Relaxed surfaces of Ag2TeO3 (P21/c)

Miller indices refer to the conventional cell with roughly a = 4.9 Å, b = 10.5 Å, c = 7.0 Å, beta = 91.4°. A slab's termination, or an adsorbate's site, needn't be the most stable one. Unless it was free, the lattice is the bulk crystal's, which may come from another functional.

A (100) slab (24 Ag, 36 O and 12 Te atoms), relaxed in r2SCAN:
72
Lattice="7.1485 0 0 0 10.4636 0 0 0 26.9128" pbc="T T F"
Te 1.03 0.883 7.126
O 2.082 2.444 7.124
O 5.656 2.788 7.124
Te 4.604 4.348 7.126
O 6.042 5.541 7.342
O 2.468 10.155 7.342
Ag 4.319 1.042 7.579
Ag 0.745 4.19 7.579
Ag 0.357 7.588 7.578
Ag 3.931 8.108 7.578
O 2.345 6.496 7.842
O 5.92 9.199 7.842
O 0.583 0.994 8.953
O 4.157 4.238 8.953
Ag 2.498 2.634 9.596
Ag 6.072 2.598 9.596
Te 2.466 6.272 9.737
Te 6.04 9.424 9.737
Ag 6.143 5.969 9.811
Ag 2.569 9.726 9.811
O 4.718 0.289 9.914
O 1.143 4.943 9.914
O 1.323 7.734 10.086
O 4.897 7.962 10.086
O 2.05 2.423 11.87
O 5.624 2.808 11.87
Te 0.86 0.985 12.163
Te 4.434 4.247 12.163
O 5.749 5.592 12.236
O 2.175 10.103 12.236
Ag 4.311 0.814 12.297
Ag 0.736 4.418 12.297
Ag 0.639 7.773 12.326
Ag 4.213 7.923 12.326
O 2.543 6.444 12.877
O 6.117 9.251 12.877
O 0.737 1.212 14.036
O 4.312 4.019 14.036
Ag 2.642 2.541 14.586
Ag 6.216 2.691 14.586
Ag 6.118 6.046 14.615
Ag 2.544 9.65 14.615
O 4.68 0.361 14.677
O 1.106 4.871 14.677
Te 2.421 6.216 14.75
Te 5.995 9.479 14.75
O 1.231 7.655 15.043
O 4.805 8.04 15.043
O 1.958 2.502 16.827
O 5.532 2.73 16.827
O 5.711 5.521 16.999
O 2.137 10.175 16.999
Ag 4.286 0.737 17.101
Ag 0.712 4.495 17.101
Te 0.815 1.04 17.176
Te 4.389 4.192 17.176
Ag 4.357 7.83 17.316
Ag 0.783 7.866 17.316
O 2.697 6.226 17.96
O 6.272 9.469 17.96
O 0.935 1.265 19.071
O 4.509 3.967 19.071
Ag 2.924 2.356 19.335
Ag 6.498 2.876 19.335
Ag 6.11 6.273 19.334
Ag 2.535 9.422 19.334
O 4.387 0.309 19.57
O 0.813 4.923 19.57
Te 2.251 6.115 19.787
O 1.199 7.675 19.789
O 4.773 8.02 19.789
Te 5.825 9.58 19.787

A (111) slab (24 Ag, 36 O and 12 Te atoms), relaxed in r2SCAN with the first 24 atoms held:
72
Lattice="8.9129 0 0 2.9441 11.1786 0 0 0 24.8859" pbc="T T F"
Ag 5.946 0.456 10.882
Ag 5.864 9.647 10.98
O 4.068 11.154 11.045
Ag 2.961 7.487 11.424
O 10.726 9.576 11.477
O 1.09 3.919 11.658
Te 8.925 5.471 11.689
O 7.053 7.741 11.864
O 4.776 6.086 12.042
Ag 5.952 3.645 12.079
O 7.761 1.103 12.271
Te 2.997 1.798 12.409
Te 2.891 10.764 12.477
O 4.096 0.281 12.615
O 10.025 6.477 12.843
Ag 8.849 8.918 12.807
O 7.749 4.821 13.022
Te 5.876 7.091 13.197
O 4.798 8.644 13.228
O 4.075 2.987 13.409
Ag 2.927 5.076 13.462
O 1.82 1.409 13.841
Ag 8.937 2.915 13.906
Ag 5.911 0.928 14.004
O 4.169 1.363 7.25
O 1.595 2.503 7.418
Ag 8.473 10.859 7.433
O 4.73 10.905 7.75
Ag 8.597 1.647 7.791
Te 3.156 6.682 8.021
Ag 5.967 9.165 8.046
O 9.841 9.241 8.056
Te 2.688 1.27 8.359
O 7.452 7.624 8.417
Te 5.84 3.203 8.592
Ag 9.434 4.258 8.581
O 6.737 1.512 8.718
O 4.213 5.295 8.725
O 10.514 6.191 8.944
Ag 2.832 10.241 9.069
O 3.787 7.982 9.2
Te 8.848 8.399 9.417
O 7.219 4.184 9.465
Ag 6.013 6.455 9.859
O 7.839 9.939 9.86
O 4.843 2.866 10.152
Ag 8.555 2.345 10.527
Ag 3.011 4.402 10.477
Ag 2.877 8.161 14.409
Ag 6.246 10.218 14.359
O 9.958 9.696 14.734
O 6.962 2.624 15.026
Ag 8.788 6.108 15.027
O 7.582 8.379 15.421
Te 5.953 4.163 15.469
O 2.101 4.581 15.686
Ag 3.057 2.322 15.817
O 4.287 6.372 15.942
O 10.588 7.268 16.161
O 8.064 11.051 16.168
Ag 5.367 8.304 16.305
Te 8.961 9.36 16.294
Te 0.256 0.114 16.527
O 7.35 4.939 16.469
O 4.961 3.322 16.83
Ag 8.834 3.397 16.84
Te 2.732 5.881 16.865
O 1.158 1.658 17.136
Ag 6.204 10.915 17.095
Ag 6.328 1.704 17.453
O 4.293 10.059 17.468
O 7.688 0.021 17.636
